Relaxed surfaces of NaInNb8 (P4/nmm)

Miller indices refer to the conventional cell with roughly a = 3.3 Å, c = 35.5 Å. A slab's termination, or an adsorbate's site, needn't be the most stable one. Unless it was free, the lattice is the bulk crystal's, which may come from another functional.

A (001) slab (2 In, 2 Na and 16 Nb atoms), relaxed in r2SCAN+rVV10:
20
Lattice="3.3191 0 0 0 3.3191 0 0 0 47.3495" pbc="T T F"
Na 0.83 0.83 7.439
In 2.489 2.489 9.707
Nb 0.83 0.83 11.563
Nb 2.489 2.489 13.054
Nb 0.83 0.83 14.662
Nb 2.489 2.489 16.345
Nb 0.83 0.83 17.942
Nb 2.489 2.489 19.59
Nb 0.83 0.83 21.228
Nb 2.489 2.489 22.853
Nb 0.83 0.83 24.497
Nb 2.489 2.489 26.121
Nb 0.83 0.83 27.759
Nb 2.489 2.489 29.407
Nb 0.83 0.83 31.004
Nb 2.489 2.489 32.687
Nb 0.83 0.83 34.296
Nb 2.489 2.489 35.786
In 0.83 0.83 37.642
Na 2.489 2.489 39.91

A (111) slab (10 In, 10 Na and 80 Nb atoms), relaxed in r2SCAN+rVV10:
100
Lattice="4.6939 0 0 2.3469 35.6264 0 0 0 26.3302" pbc="T T F"
Na 4.694 2.333 6.173
In 2.347 4.096 7.121
Nb 4.694 5.801 7.532
Nb 2.347 7.174 7.779
Nb 4.694 8.713 7.938
Nb 2.347 10.402 8.041
Nb 4.694 11.872 8.18
Nb 2.347 13.546 8.319
Nb 4.694 15.152 8.421
Nb 2.347 16.714 8.542
Nb 4.694 18.409 8.669
Na 2.347 33.241 8.699
Nb 2.347 19.97 8.787
Nb 4.694 21.585 8.931
Nb 2.347 23.261 9.043
Nb 4.694 24.746 9.135
In 4.694 31.138 9.143
Na 2.347 1.374 9.162
Nb 2.347 26.441 9.292
Nb 4.694 27.991 9.365
Nb 2.347 29.411 9.359
In 4.694 3.606 9.551
Nb 2.347 5.334 9.843
Nb 4.694 6.837 10.037
Nb 2.347 8.45 10.193
Nb 4.694 10.094 10.326
Nb 2.347 11.709 10.433
Nb 4.694 13.328 10.543
Nb 2.347 14.958 10.669
Nb 4.694 16.575 10.776
Nb 2.347 18.195 10.898
Nb 4.694 19.81 11.033
Nb 2.347 21.443 11.153
Nb 4.694 23.065 11.289
Nb 2.347 24.679 11.426
Nb 4.694 26.329 11.55
Na 4.694 33.487 11.63
Nb 2.347 27.947 11.652
Nb 4.694 29.465 11.655
In 2.347 31.198 11.746
Na 4.694 1.05 11.891
In 2.347 3.316 12.111
Nb 4.694 5.053 12.213
Nb 2.347 6.54 12.353
Nb 4.694 8.183 12.48
Nb 2.347 9.893 12.612
Nb 4.694 11.486 12.735
Nb 2.347 13.128 12.861
Nb 4.694 14.766 12.982
Nb 2.347 16.381 13.103
Nb 4.694 18.009 13.227
Nb 2.347 19.624 13.348
Nb 4.694 21.261 13.469
Nb 2.347 22.904 13.595
Nb 4.694 24.497 13.718
Nb 2.347 26.207 13.85
Nb 4.694 27.85 13.977
Nb 2.347 29.336 14.117
In 4.694 31.074 14.219
Na 2.347 33.339 14.44
In 4.694 3.191 14.584
Na 2.347 0.903 14.701
Nb 2.347 4.924 14.675
Nb 4.694 6.443 14.678
Nb 2.347 8.061 14.781
Nb 4.694 9.711 14.905
Nb 2.347 11.324 15.041
Nb 4.694 12.947 15.177
Nb 2.347 14.58 15.297
Nb 4.694 16.194 15.432
Nb 2.347 17.815 15.554
Nb 4.694 19.432 15.661
Nb 2.347 21.061 15.787
Nb 4.694 22.681 15.897
Nb 2.347 24.295 16.004
Nb 4.694 25.94 16.138
Nb 2.347 27.552 16.294
Nb 4.694 29.055 16.487
In 2.347 30.783 16.779
Nb 4.694 4.979 16.971
Nb 2.347 6.398 16.965
Nb 4.694 7.948 17.038
In 2.347 3.251 17.187
Nb 2.347 9.644 17.195
Na 4.694 33.016 17.168
Nb 4.694 11.129 17.288
Nb 2.347 12.805 17.399
Nb 4.694 14.42 17.543
Na 4.694 1.149 17.631
Nb 2.347 15.981 17.661
Nb 4.694 17.675 17.789
Nb 2.347 19.238 17.909
Nb 4.694 20.843 18.011
Nb 2.347 22.517 18.15
Nb 4.694 23.987 18.29
Nb 2.347 25.677 18.392
Nb 4.694 27.216 18.551
Nb 2.347 28.589 18.798
In 4.694 30.294 19.21
Na 2.347 32.057 20.158

A (110) slab (10 In, 10 Na and 80 Nb atoms), relaxed in r2SCAN+rVV10:
100
Lattice="4.6939 0 0 0 35.549 0 0 0 24.2077" pbc="T T F"
Na 2.347 2.207 6.421
Na 0 33.342 6.421
In 0 4.202 7.058
In 2.347 31.347 7.058
Nb 2.347 5.925 7.366
Nb 0 29.624 7.366
Nb 0 7.328 7.495
Nb 2.347 8.878 7.539
Nb 0 10.575 7.513
Nb 2.347 12.06 7.537
Nb 2.347 15.356 7.532
Nb 0 16.924 7.533
Nb 2.347 18.625 7.533
Nb 0 20.193 7.532
Nb 0 23.489 7.537
Nb 2.347 24.974 7.513
Nb 0 26.671 7.539
Nb 2.347 28.221 7.495
Nb 0 13.74 7.551
Nb 2.347 21.809 7.551
Na 0 1.644 9.312
Na 2.347 33.905 9.312
In 2.347 3.931 9.581
In 0 31.618 9.581
Nb 0 5.665 9.678
Nb 2.347 29.884 9.678
Nb 2.347 7.179 9.774
Nb 0 8.8 9.801
Nb 2.347 10.454 9.807
Nb 0 12.075 9.793
Nb 2.347 13.701 9.782
Nb 0 15.339 9.784
Nb 2.347 16.961 9.77
Nb 0 18.588 9.77
Nb 2.347 20.21 9.784
Nb 0 21.848 9.782
Nb 2.347 23.474 9.793
Nb 0 25.095 9.807
Nb 2.347 26.749 9.801
Nb 0 28.37 9.774
Na 2.347 1.578 12.104
In 0 3.847 12.104
Nb 2.347 5.588 12.104
Nb 0 7.081 12.104
Nb 2.347 8.727 12.104
Nb 0 10.445 12.104
Nb 2.347 12.042 12.104
Nb 0 13.692 12.104
Nb 2.347 15.335 12.104
Nb 0 16.957 12.104
Nb 2.347 18.592 12.104
Nb 0 20.214 12.104
Nb 2.347 21.857 12.104
Nb 0 23.507 12.104
Nb 2.347 25.104 12.104
Nb 0 26.822 12.104
Nb 2.347 28.469 12.104
Nb 0 29.961 12.104
In 2.347 31.702 12.104
Na 0 33.971 12.104
Nb 2.347 7.179 14.434
Nb 0 8.8 14.407
Nb 2.347 10.454 14.4
Nb 0 12.075 14.415
Nb 2.347 13.701 14.426
Nb 0 15.339 14.424
Nb 2.347 16.961 14.438
Nb 0 18.588 14.438
Nb 2.347 20.21 14.424
Nb 0 21.848 14.426
Nb 2.347 23.474 14.415
Nb 0 25.095 14.4
Nb 2.347 26.749 14.407
Nb 0 28.37 14.434
Nb 0 5.665 14.529
Nb 2.347 29.884 14.529
In 2.347 3.931 14.627
In 0 31.618 14.627
Na 0 1.644 14.896
Na 2.347 33.905 14.896
Nb 0 7.328 16.712
Nb 2.347 8.878 16.668
Nb 0 10.575 16.695
Nb 2.347 12.06 16.67
Nb 0 13.74 16.657
Nb 2.347 15.356 16.676
Nb 0 16.924 16.675
Nb 2.347 18.625 16.675
Nb 0 20.193 16.676
Nb 2.347 21.809 16.657
Nb 0 23.489 16.67
Nb 2.347 24.974 16.695
Nb 0 26.671 16.668
Nb 2.347 28.221 16.712
Nb 2.347 5.925 16.842
Nb 0 29.624 16.842
In 0 4.202 17.15
In 2.347 31.347 17.15
Na 2.347 2.207 17.787
Na 0 33.342 17.787

A (112) slab (10 In, 10 Na and 80 Nb atoms), relaxed in r2SCAN+rVV10 with the first 44 atoms held:
100
Lattice="4.6939 0 0 0 35.8576 0 0 0 28.3851" pbc="T T F"
Na 2.347 33.286 11.668
Nb 0 16.038 11.758
Nb 2.347 17.669 11.974
Na 0 0.421 12.063
Nb 0 19.279 12.186
In 2.347 2.711 12.366
Nb 2.347 20.902 12.4
Nb 0 4.535 12.607
Nb 0 22.536 12.616
Nb 2.347 6.017 12.802
Nb 2.347 24.118 12.825
Nb 0 7.614 13.013
Nb 0 25.786 13.045
Nb 2.347 9.281 13.233
Nb 2.347 27.383 13.256
Nb 0 10.864 13.442
Nb 0 28.865 13.452
Nb 2.347 12.498 13.658
In 2.347 30.689 13.693
Nb 0 14.12 13.872
Na 0 32.978 13.995
Nb 2.347 15.731 14.085
Nb 0 17.362 14.3
Na 2.347 0.114 14.39
Nb 2.347 18.972 14.513
In 0 2.404 14.692
Nb 0 20.595 14.727
Nb 2.347 4.227 14.933
Nb 2.347 22.229 14.943
Nb 0 5.71 15.129
Nb 0 23.811 15.152
Nb 2.347 7.307 15.34
Nb 2.347 25.479 15.372
Nb 0 8.974 15.56
Nb 0 27.075 15.583
Nb 2.347 10.556 15.769
Nb 2.347 28.558 15.779
Nb 0 12.191 15.985
In 0 30.382 16.019
Nb 2.347 13.813 16.199
Na 2.347 32.671 16.322
Nb 0 15.423 16.412
Nb 2.347 17.055 16.627
Na 0 35.665 16.717
Na 0 2.348 6.155
In 2.347 3.848 7.434
Nb 0 5.497 7.958
Nb 2.347 6.863 8.258
Nb 0 8.391 8.488
Nb 2.347 10.066 8.682
Nb 0 11.519 8.903
Nb 2.347 13.176 9.14
Na 2.347 1.118 9.339
Nb 0 14.765 9.326
Nb 2.347 16.324 9.539
Nb 0 18 9.761
In 0 3.22 9.895
Nb 2.347 19.555 9.965
Nb 2.347 4.926 10.241
Nb 0 21.181 10.199
Nb 2.347 22.846 10.394
Nb 0 6.411 10.498
Nb 0 24.354 10.578
Nb 2.347 8.004 10.736
Nb 2.347 26.071 10.832
Nb 0 9.633 10.954
Nb 0 27.617 11
Nb 2.347 11.227 11.153
Nb 2.347 29.066 11.16
In 0 30.877 11.237
Nb 0 12.832 11.354
Nb 2.347 14.448 11.568
Nb 0 18.645 16.817
Nb 2.347 20.261 17.031
In 2.347 2.216 17.148
Nb 0 4.026 17.225
Nb 0 21.866 17.232
Nb 2.347 5.475 17.385
Nb 2.347 23.459 17.431
Nb 0 7.021 17.553
Nb 0 25.088 17.649
Nb 2.347 8.739 17.807
Nb 2.347 26.682 17.887
Nb 0 10.247 17.991
Nb 0 28.167 18.144
Nb 2.347 11.912 18.186
Nb 0 13.537 18.42
In 2.347 29.872 18.49
Nb 2.347 15.092 18.624
Nb 0 16.769 18.846
Na 0 31.975 19.046
Nb 2.347 18.328 19.059
Nb 0 19.917 19.245
Nb 2.347 21.574 19.483
Nb 0 23.027 19.703
Nb 2.347 24.702 19.897
Nb 0 26.23 20.128
Nb 2.347 27.595 20.427
In 0 29.244 20.951
Na 2.347 30.744 22.23

A (113) slab (10 In, 10 Na and 80 Nb atoms), relaxed in r2SCAN+rVV10 with the first 62 atoms held:
100
Lattice="4.6939 0 0 2.3469 36.2395 0 0 0 30.3488" pbc="T T F"
Nb 2.347 22.375 11.684
Nb 2.347 10.673 11.759
Nb 4.694 23.94 11.994
Na 2.347 36.125 12.014
Nb 4.694 12.29 12.079
Nb 2.347 25.59 12.32
Nb 2.347 13.896 12.397
In 2.347 2.15 12.463
Nb 4.694 27.17 12.633
Nb 4.694 15.489 12.712
Nb 4.694 3.955 12.82
Nb 2.347 28.637 12.924
Nb 2.347 17.103 13.032
Nb 2.347 5.422 13.111
Nb 4.694 18.696 13.348
In 4.694 30.442 13.281
Nb 4.694 7.002 13.424
Nb 2.347 20.302 13.666
Na 2.347 32.707 13.73
Nb 2.347 8.652 13.751
Nb 4.694 21.919 13.986
Nb 4.694 10.217 14.061
Nb 2.347 23.484 14.296
Na 4.694 35.669 14.317
Nb 2.347 11.834 14.381
Nb 4.694 25.134 14.623
Nb 4.694 13.44 14.699
In 4.694 1.694 14.765
Nb 2.347 26.714 14.936
Nb 2.347 15.033 15.015
Nb 2.347 3.499 15.123
Nb 4.694 28.181 15.226
Nb 4.694 16.647 15.334
Nb 4.694 4.966 15.413
Nb 2.347 18.24 15.65
In 2.347 29.986 15.584
Nb 2.347 6.546 15.726
Nb 4.694 19.846 15.968
Na 4.694 32.251 16.032
Nb 4.694 8.196 16.053
Nb 2.347 21.463 16.288
Nb 2.347 9.761 16.363
Nb 4.694 23.028 16.598
Na 2.347 35.213 16.619
Nb 4.694 11.378 16.683
Nb 2.347 24.678 16.925
Nb 2.347 12.984 17.001
In 2.347 1.238 17.067
Nb 4.694 26.258 17.238
Nb 4.694 14.577 17.317
Nb 4.694 3.043 17.425
Nb 2.347 27.725 17.528
Nb 2.347 16.191 17.636
Nb 2.347 4.51 17.715
In 4.694 29.53 17.886
Nb 4.694 6.09 18.028
Nb 4.694 17.784 17.952
Nb 2.347 19.39 18.27
Na 2.347 31.795 18.334
Nb 2.347 7.74 18.355
Nb 4.694 21.007 18.59
Nb 4.694 9.305 18.665
Na 4.696 2.14 6.264
In 2.35 3.583 7.595
Nb 4.696 5.176 8.237
Nb 2.347 6.519 8.62
Nb 4.695 8.031 8.941
Nb 2.348 9.684 9.226
Na 2.346 0.773 9.311
Nb 4.694 11.13 9.554
Nb 2.348 12.77 9.906
In 4.692 2.787 10.038
Nb 4.693 14.358 10.203
Nb 2.347 4.484 10.476
Nb 2.345 15.912 10.516
Nb 4.694 5.94 10.832
Nb 4.694 17.563 10.846
Nb 2.346 7.515 11.165
Nb 2.349 19.123 11.155
Nb 4.694 9.122 11.483
Nb 4.693 20.735 11.481
Nb 2.347 10.945 18.868
Nb 2.347 22.558 18.866
Nb 4.692 12.557 19.194
Nb 4.694 24.165 19.184
Nb 2.347 14.117 19.503
Nb 2.347 25.739 19.517
Nb 4.696 15.768 19.833
Nb 4.694 27.196 19.873
Nb 2.347 17.322 20.146
In 2.348 28.893 20.31
Nb 4.693 18.909 20.443
Nb 2.346 20.55 20.795
Na 4.695 30.907 21.038
Nb 4.693 21.996 21.122
Nb 2.346 23.648 21.408
Nb 4.694 25.161 21.729
Nb 2.345 26.503 22.112
In 4.691 28.097 22.754
Na 2.344 29.54 24.085

A (113) slab (10 In, 10 Na and 80 Nb atoms), relaxed in r2SCAN+rVV10 with the first 54 atoms held:
100
Lattice="4.6939 0 0 2.3469 36.2395 0 0 0 29.4515" pbc="T T F"
Nb 2.347 12.746 11.63
Nb 4.694 14.352 11.948
Nb 4.694 26.046 11.872
In 4.694 2.606 12.014
Nb 2.347 27.626 12.185
Nb 2.347 15.945 12.264
Nb 2.347 4.411 12.372
Nb 4.694 29.093 12.475
Nb 4.694 17.559 12.583
Nb 4.694 5.878 12.662
In 2.347 30.898 12.833
Nb 2.347 19.152 12.899
Nb 2.347 7.458 12.975
Nb 4.694 20.758 13.217
Nb 4.694 9.108 13.302
Na 4.694 33.163 13.281
Nb 2.347 22.375 13.537
Nb 2.347 10.673 13.612
Nb 4.694 23.94 13.847
Nb 4.694 12.29 13.932
Na 2.347 36.125 13.868
Nb 2.347 25.59 14.174
In 2.347 2.15 14.317
Nb 2.347 13.896 14.25
Nb 4.694 27.17 14.487
Nb 4.694 15.489 14.566
Nb 4.694 3.955 14.674
Nb 2.347 28.637 14.777
Nb 2.347 17.103 14.886
Nb 2.347 5.422 14.965
In 4.694 30.442 15.135
Nb 4.694 18.696 15.201
Nb 4.694 7.002 15.278
Nb 2.347 20.302 15.519
Nb 2.347 8.652 15.604
Na 2.347 32.707 15.584
Nb 4.694 21.919 15.839
Nb 4.694 10.217 15.914
Nb 2.347 23.484 16.149
Nb 2.347 11.834 16.235
Na 4.694 35.669 16.17
Nb 4.694 25.134 16.476
In 4.694 1.694 16.619
Nb 4.694 13.44 16.553
Nb 2.347 26.714 16.789
Nb 2.347 15.033 16.868
Nb 2.347 3.499 16.976
Nb 4.694 28.181 17.08
Nb 4.694 16.647 17.188
Nb 4.694 4.966 17.267
In 2.347 29.986 17.437
Nb 2.347 18.24 17.503
Nb 2.347 6.546 17.58
Nb 4.694 19.846 17.821
In 4.696 4.031 7.167
Nb 2.348 5.64 7.769
Nb 4.694 6.995 8.179
Nb 2.348 8.496 8.516
Na 4.694 1.183 8.77
Nb 4.693 10.144 8.815
Nb 2.347 11.599 9.11
Nb 4.695 13.23 9.449
In 2.346 3.262 9.566
Nb 2.347 14.824 9.755
Nb 4.694 4.931 10.028
Nb 4.692 16.365 10.066
Nb 2.347 6.395 10.375
Nb 2.347 18.017 10.397
Nb 4.694 7.976 10.731
Nb 4.696 19.576 10.703
Na 2.348 33.315 10.657
Nb 2.347 9.589 11.049
Nb 2.347 21.175 11.041
Nb 4.693 11.168 11.347
Nb 4.694 22.844 11.348
Na 2.346 0.406 11.353
Nb 2.348 24.354 11.612
Nb 4.693 8.238 17.84
Nb 2.347 9.748 18.103
Nb 2.347 21.424 18.105
Na 4.695 32.186 18.099
Nb 4.694 11.416 18.41
Nb 4.694 23.002 18.403
Nb 2.345 13.016 18.748
Nb 2.347 24.616 18.72
Na 2.346 35.516 18.795
Nb 4.693 14.575 19.055
Nb 4.694 26.196 19.077
Nb 2.349 16.227 19.385
Nb 2.347 27.66 19.424
Nb 4.694 17.768 19.696
In 4.695 29.329 19.886
Nb 2.346 19.362 20.002
Nb 4.694 20.993 20.341
Nb 2.347 22.448 20.636
Na 2.347 31.409 20.682
Nb 4.693 24.096 20.936
Nb 2.347 25.597 21.273
Nb 4.693 26.951 21.682
In 2.345 28.561 22.284

A (112) slab (10 In, 10 Na and 80 Nb atoms), relaxed in r2SCAN+rVV10:
100
Lattice="4.6939 0 0 0 35.8576 0 0 0 26.2382" pbc="T T F"
Na 2.347 1.888 6.202
In 0 3.577 7.279
Nb 2.347 5.246 7.809
Nb 0 18.192 7.818
Nb 2.347 19.728 7.907
Nb 0 6.608 8.135
Nb 0 21.217 8.15
Nb 2.347 8.129 8.393
Nb 2.347 22.921 8.395
Nb 0 9.828 8.608
Nb 0 24.328 8.568
Na 2.347 32.827 8.616
Nb 2.347 11.315 8.818
Nb 2.347 26.017 8.823
Nb 0 12.924 9.021
Nb 0 27.57 8.992
In 0 30.709 8.961
Nb 2.347 28.967 9.069
Na 0 0.719 9.151
Nb 2.347 14.52 9.226
Nb 0 16.037 9.514
In 2.347 2.929 9.692
Nb 2.347 17.672 9.731
Nb 0 4.64 10.072
Nb 0 19.287 10.16
Nb 2.347 6.13 10.367
Nb 2.347 20.889 10.394
Nb 0 7.73 10.617
Nb 0 22.515 10.628
Nb 2.347 9.367 10.838
Nb 2.347 24.13 10.855
Nb 0 10.976 11.058
Nb 0 25.757 11.072
Nb 2.347 12.579 11.273
Nb 2.347 27.368 11.274
Nb 0 28.883 11.37
Nb 0 14.188 11.523
In 2.347 30.602 11.563
Na 0 32.89 11.571
Nb 2.347 15.777 11.799
Na 2.347 0.216 11.865
Nb 0 17.346 12.129
In 0 2.478 12.201
Nb 2.347 4.203 12.428
Nb 2.347 18.927 12.446
Nb 0 5.676 12.654
Nb 0 20.561 12.665
Nb 2.347 7.314 12.885
Nb 2.347 22.19 12.899
Nb 0 9.012 13.108
Nb 0 23.773 13.13
Nb 2.347 10.595 13.339
Nb 2.347 25.472 13.353
Nb 0 12.224 13.573
Nb 0 27.109 13.584
Nb 2.347 13.858 13.792
Nb 2.347 28.583 13.81
In 0 30.307 14.037
Nb 0 15.44 14.11
Nb 2.347 17.009 14.44
Na 2.347 32.57 14.373
In 2.347 2.183 14.676
Nb 0 18.598 14.715
Na 0 35.753 14.667
Nb 0 3.902 14.869
Nb 2.347 5.417 14.965
Nb 2.347 20.206 14.965
Nb 0 7.028 15.167
Nb 0 21.809 15.18
Nb 2.347 8.656 15.383
Nb 2.347 23.419 15.4
Nb 0 10.271 15.61
Nb 0 25.055 15.621
Nb 2.347 11.897 15.844
Nb 2.347 26.655 15.871
Nb 0 13.499 16.078
Nb 0 28.145 16.166
Nb 2.347 15.113 16.508
In 2.347 29.856 16.546
Nb 0 16.749 16.724
Nb 2.347 18.265 17.012
Na 0 32.067 17.087
Nb 2.347 3.818 17.169
Nb 0 5.216 17.246
Nb 0 19.862 17.217
In 0 2.076 17.277
Nb 2.347 6.768 17.416
Nb 2.347 21.471 17.42
Nb 0 22.957 17.631
Na 2.347 35.816 17.622
Nb 0 8.457 17.67
Nb 2.347 9.865 17.843
Nb 2.347 24.656 17.846
Nb 0 11.569 18.088
Nb 0 26.177 18.103
Nb 2.347 13.057 18.332
Nb 0 14.593 18.42
Nb 2.347 27.539 18.429
In 0 29.208 18.959
Na 2.347 30.897 20.036

A (114) slab (10 In, 10 Na and 80 Nb atoms), relaxed in r2SCAN+rVV10 with the first 64 atoms held:
100
Lattice="4.6939 0 0 0 36.7677 0 0 0 31.023" pbc="T T F"
Nb 0 10.744 11.779
In 0 2.194 11.948
Nb 2.347 20.834 12.016
Nb 2.347 12.338 12.2
Nb 2.347 3.973 12.418
Nb 0 22.428 12.437
Nb 0 13.921 12.618
Nb 0 5.419 12.8
Nb 2.347 23.971 12.844
Na 2.347 33.211 12.857
Nb 2.347 15.491 13.032
Nb 2.347 6.976 13.211
Nb 0 25.597 13.274
Nb 0 17.082 13.452
Nb 0 8.602 13.641
Na 0 36.13 13.628
Nb 2.347 27.154 13.685
Nb 2.347 18.652 13.867
Nb 2.347 10.145 14.048
Nb 0 28.6 14.067
In 2.347 1.595 14.217
Nb 0 20.235 14.285
Nb 0 11.739 14.469
In 2.347 30.379 14.536
Nb 0 3.374 14.687
Nb 2.347 21.829 14.706
Nb 2.347 13.322 14.887
Nb 2.347 4.82 15.069
Nb 0 23.372 15.113
Na 0 32.611 15.126
Nb 0 14.892 15.301
Nb 0 6.377 15.48
Nb 2.347 24.998 15.543
Nb 2.347 16.483 15.722
Nb 2.347 8.003 15.91
Na 2.347 35.531 15.897
Nb 0 26.555 15.954
Nb 0 18.053 16.136
Nb 0 9.546 16.317
Nb 2.347 28.001 16.336
In 0 0.996 16.487
Nb 2.347 19.636 16.554
Nb 2.347 11.14 16.738
In 0 29.78 16.806
Nb 2.347 2.775 16.956
Nb 0 21.229 16.975
Nb 0 12.722 17.156
Nb 0 4.22 17.338
Nb 2.347 22.772 17.382
Na 2.347 32.012 17.395
Nb 2.347 14.292 17.571
Nb 2.347 5.778 17.749
Nb 0 24.399 17.812
Nb 0 15.884 17.991
Nb 0 7.404 18.179
Nb 2.347 25.956 18.223
Na 0 34.932 18.166
Nb 2.347 17.454 18.405
Nb 2.347 8.947 18.586
Nb 0 27.402 18.605
Nb 0 19.036 18.823
Nb 0 10.541 19.007
In 2.347 29.18 19.075
Nb 2.347 20.63 19.244
In 0 3.933 7.167
Nb 2.347 5.478 7.897
Nb 0 6.802 8.379
Na 0 1.064 8.603
Nb 2.347 8.282 8.811
Nb 0 9.903 9.202
In 2.347 2.999 9.553
Nb 2.347 11.347 9.604
Nb 0 4.649 10.1
Nb 0 12.95 10.054
Nb 2.347 6.075 10.546
Nb 2.347 14.521 10.459
Nb 0 16.052 10.87
Nb 0 7.627 10.996
Na 2.347 0.098 11.205
Nb 2.347 17.684 11.312
Nb 2.347 9.216 11.407
Nb 0 19.241 11.692
Nb 2.347 12.134 19.331
Nb 0 22.158 19.616
Nb 0 13.691 19.711
Na 0 31.277 19.818
Nb 2.347 23.748 20.027
Nb 2.347 15.322 20.153
Nb 0 25.3 20.477
Nb 0 16.853 20.564
Nb 2.347 26.726 20.923
Nb 2.347 18.425 20.969
Nb 0 20.028 21.419
In 0 28.376 21.47
Nb 2.347 21.472 21.821
Nb 0 23.092 22.212
Na 2.347 30.311 22.42
Nb 2.347 24.572 22.644
Nb 0 25.897 23.126
In 2.347 27.441 23.856

A (103) slab (8 In, 8 Na and 64 Nb atoms), relaxed in r2SCAN+rVV10 with the first 30 atoms held:
80
Lattice="3.3191 0 0 0 36.9172 0 0 0 27.3445" pbc="T T F"
Nb 2.489 6.873 11.444
Nb 0.83 25.568 11.51
In 0.83 1.663 11.708
Nb 2.489 20.377 11.779
Nb 0.83 15.204 12.054
Nb 2.489 10.03 12.328
Nb 0.83 28.559 12.348
Nb 0.83 4.875 12.607
Nb 2.489 23.501 12.654
Na 2.489 35.909 12.683
Nb 0.83 18.353 12.936
Nb 2.489 13.193 13.214
Nb 0.83 8.045 13.495
Nb 2.489 26.671 13.542
Na 0.83 32.554 13.467
Nb 2.489 2.987 13.802
Nb 0.83 21.516 13.822
Nb 2.489 16.342 14.096
Nb 0.83 11.169 14.37
In 2.489 29.883 14.442
Nb 2.489 5.978 14.64
Nb 0.83 24.673 14.706
In 0.83 0.768 14.904
Nb 2.489 19.481 14.975
Nb 0.83 14.309 15.25
Nb 2.489 9.134 15.524
Nb 0.83 27.664 15.544
Nb 0.83 3.979 15.803
Nb 2.489 22.605 15.85
Na 2.489 35.014 15.879
Nb 2.489 5.671 7.363
Nb 0.83 23.352 7.667
In 0.83 3.32 7.944
Nb 2.489 18.175 7.948
In 2.489 31.318 7.915
Nb 0.83 12.983 8.217
Nb 2.489 7.996 8.275
Nb 0.83 26.507 8.397
Nb 2.489 21.346 8.55
Nb 0.83 16.161 8.841
Nb 0.83 29.106 8.863
Na 2.489 0.597 9.114
Nb 2.489 10.963 9.118
Nb 0.83 5.946 9.473
Nb 2.489 24.389 9.473
Nb 0.83 19.244 9.725
Na 0.83 33.392 9.942
Nb 2.489 14.072 9.988
Nb 0.83 8.99 10.273
Nb 2.489 3.831 10.435
Nb 2.489 27.516 10.372
Nb 0.83 22.404 10.611
Nb 2.489 17.233 10.879
In 2.489 30.63 10.953
Nb 0.83 12.073 11.165
Nb 0.83 17.435 16.159
Nb 2.489 12.292 16.434
Nb 0.83 7.138 16.696
Nb 2.489 25.744 16.795
Na 0.83 31.48 16.85
Nb 0.83 20.541 17.026
Nb 2.489 1.977 17.108
Nb 2.489 15.427 17.301
Nb 0.83 10.278 17.58
Nb 2.489 5.135 17.79
Nb 0.83 23.689 17.825
In 2.489 28.717 17.77
Nb 2.489 18.475 18.203
Nb 0.83 13.336 18.474
In 0.83 36.817 18.459
Nb 0.83 3.123 18.808
Nb 2.489 8.188 18.762
Nb 2.489 21.569 18.842
Nb 0.83 26.573 18.969
Nb 0.83 16.459 19.101
Nb 2.489 11.347 19.378
Na 2.489 34.11 19.359
Nb 0.83 6.278 19.649
Nb 2.489 24.631 19.735
Na 0.83 30.017 20.157

A (101) slab (8 In, 8 Na and 64 Nb atoms), relaxed in r2SCAN+rVV10 with the first 36 atoms held:
80
Lattice="3.3191 0 0 0 35.7036 0 0 0 29.0247" pbc="T T F"
Nb 2.489 11.45 11.694
Nb 0.83 29.375 11.701
Nb 2.489 14.721 11.999
Na 0.83 33.506 12.086
Nb 2.489 17.977 12.303
In 0.83 3.108 12.582
Nb 2.489 21.224 12.606
Nb 0.83 6.429 12.892
Nb 2.489 24.454 12.908
Nb 0.83 9.707 13.198
Nb 2.489 27.732 13.214
Nb 0.83 12.937 13.499
In 2.489 31.053 13.524
Nb 0.83 16.184 13.803
Na 2.489 0.655 14.019
Nb 0.83 19.44 14.106
Nb 2.489 4.786 14.405
Nb 0.83 22.711 14.412
Nb 2.489 7.878 14.694
Nb 0.83 25.974 14.717
Nb 2.489 11.142 14.999
Nb 0.83 29.067 15.005
Nb 2.489 14.413 15.304
Na 0.83 33.198 15.391
Nb 2.489 17.668 15.608
In 0.83 2.8 15.886
Nb 2.489 20.915 15.911
Nb 0.83 6.12 16.196
Nb 2.489 24.145 16.213
Nb 0.83 9.399 16.502
Nb 2.489 27.424 16.519
Nb 0.83 12.629 16.804
In 2.489 30.744 16.829
Nb 0.83 15.875 17.107
Na 2.489 0.346 17.324
Nb 0.83 19.131 17.411
Na 2.489 1.866 6.936
Nb 2.489 6.053 7.6
Nb 2.489 8.491 8.064
Nb 2.489 11.565 8.599
Na 0.83 33.758 8.638
In 0.83 3.861 8.697
Nb 2.489 14.913 8.935
Nb 2.489 18.23 9.229
Nb 2.489 21.475 9.5
Nb 0.83 6.789 9.62
Nb 2.489 24.649 9.812
Nb 0.83 9.947 9.908
Nb 2.489 28.006 10.137
In 2.489 31.251 10.066
Nb 0.83 13.19 10.192
Na 2.489 1.347 10.348
Nb 0.83 16.465 10.496
Nb 0.83 19.732 10.809
Nb 2.489 4.962 10.955
Nb 0.83 22.983 11.122
Nb 2.489 8.194 11.419
Nb 0.83 26.246 11.414
Nb 0.83 22.364 17.734
Nb 2.489 4.405 17.822
Nb 2.489 7.589 17.975
Nb 0.83 25.624 17.977
Nb 2.489 10.855 18.289
Nb 0.83 28.86 18.474
Nb 2.489 14.107 18.601
Nb 2.489 17.368 18.908
Nb 2.489 20.621 19.233
Na 0.83 32.303 19.159
Nb 0.83 5.838 19.291
In 0.83 2.555 19.38
Nb 2.489 23.855 19.506
Nb 0.83 9.168 19.586
Nb 2.489 26.998 19.772
Nb 0.83 12.355 19.907
Nb 0.83 15.595 20.185
Nb 0.83 18.878 20.487
Nb 0.83 22.227 20.822
In 2.489 29.857 20.815
Nb 0.83 25.279 21.334
Nb 0.83 27.667 21.833
